Relaxed point defects in Ir3Si2 (P-3m1)

Each is one defect in a periodic cell, named by the atoms that it adds and removes. Nearby atoms may have rearranged, and its site needn't be the most stable one. Unless it was free, the lattice is the bulk crystal's, which may come from another functional.

One interstitial Cl atom (ClIr42Si28), relaxed in r2SCAN with the lattice free:
71
Lattice="8.0287 6.9203 0.0182 5.9842 17.3439 -0.0224 6.0346 17.3131 10.2287" pbc="T T T"
Si 3.983 4.64 1.002
Si 6.005 8.099 0.999
Si 7.987 11.555 1.009
Si 10.034 15.02 1.027
Si 5.969 15.064 0.984
Si 7.972 18.51 1
Si 12.01 18.499 1.004
Ir 4.013 9.249 1.636
Ir 7.99 9.262 1.619
Ir 5.976 12.749 1.597
Ir 10.003 12.709 1.63
Ir 8.002 16.174 1.59
Ir 9.983 19.675 1.586
Ir 11.978 23.131 1.591
Ir 7.947 11.581 3.407
Ir 5.998 15.045 3.376
Ir 9.994 15.011 3.427
Ir 7.978 18.503 3.352
Ir 11.919 18.547 3.374
Ir 10.004 21.975 3.382
Ir 11.978 25.465 3.39
Si 3.959 9.299 4.012
Si 5.931 12.733 3.993
Si 8.002 16.234 4.038
Si 12.013 23.132 3.987
Si 14.029 26.6 3.986
Si 15.985 30.016 3.997
Si 9.91 19.657 4.088
Ir 7.964 20.908 5.008
Ir 13.944 24.24 5.026
Ir 11.833 27.83 4.995
Ir 7.98 13.893 5.088
Ir 10.038 17.305 5.117
Ir 12.005 20.836 5.07
Ir 9.977 24.289 5.053
Si 11.913 25.365 6.045
Si 16.012 32.274 6.047
Si 5.951 15.029 6.091
Si 12.066 18.55 6.073
Si 9.975 21.989 6.083
Si 13.969 29.024 6.054
Ir 13.744 26.75 6.527
Cl 7.466 18.479 6.569
Ir 11.995 23.107 6.749
Ir 11.969 30.093 6.746
Ir 8.057 16.105 6.802
Ir 10.094 19.666 6.775
Ir 9.966 26.592 6.755
Ir 16.011 30.042 6.765
Si 16.051 34.675 7.591
Ir 10.03 21.974 8.504
Ir 12.024 25.439 8.474
Ir 13.996 28.865 8.466
Ir 16.029 32.339 8.533
Ir 11.989 32.367 8.486
Ir 18.035 35.82 8.524
Ir 8.197 18.372 8.732
Si 12.037 23.128 9.149
Si 14.023 26.575 9.08
Si 12.047 30.066 9.15
Si 10.073 26.544 9.206
Si 16.018 29.969 9.16
Si 10.094 19.748 9.258
Si 13.957 33.384 9.27
Ir 7.991 20.799 10.162
Ir 10.011 24.257 10.166
Ir 14.031 24.271 10.187
Ir 12.018 27.747 10.17
Ir 14.044 31.143 10.167
Ir 16.129 34.604 10.221
Ir 18.054 38.144 10.167
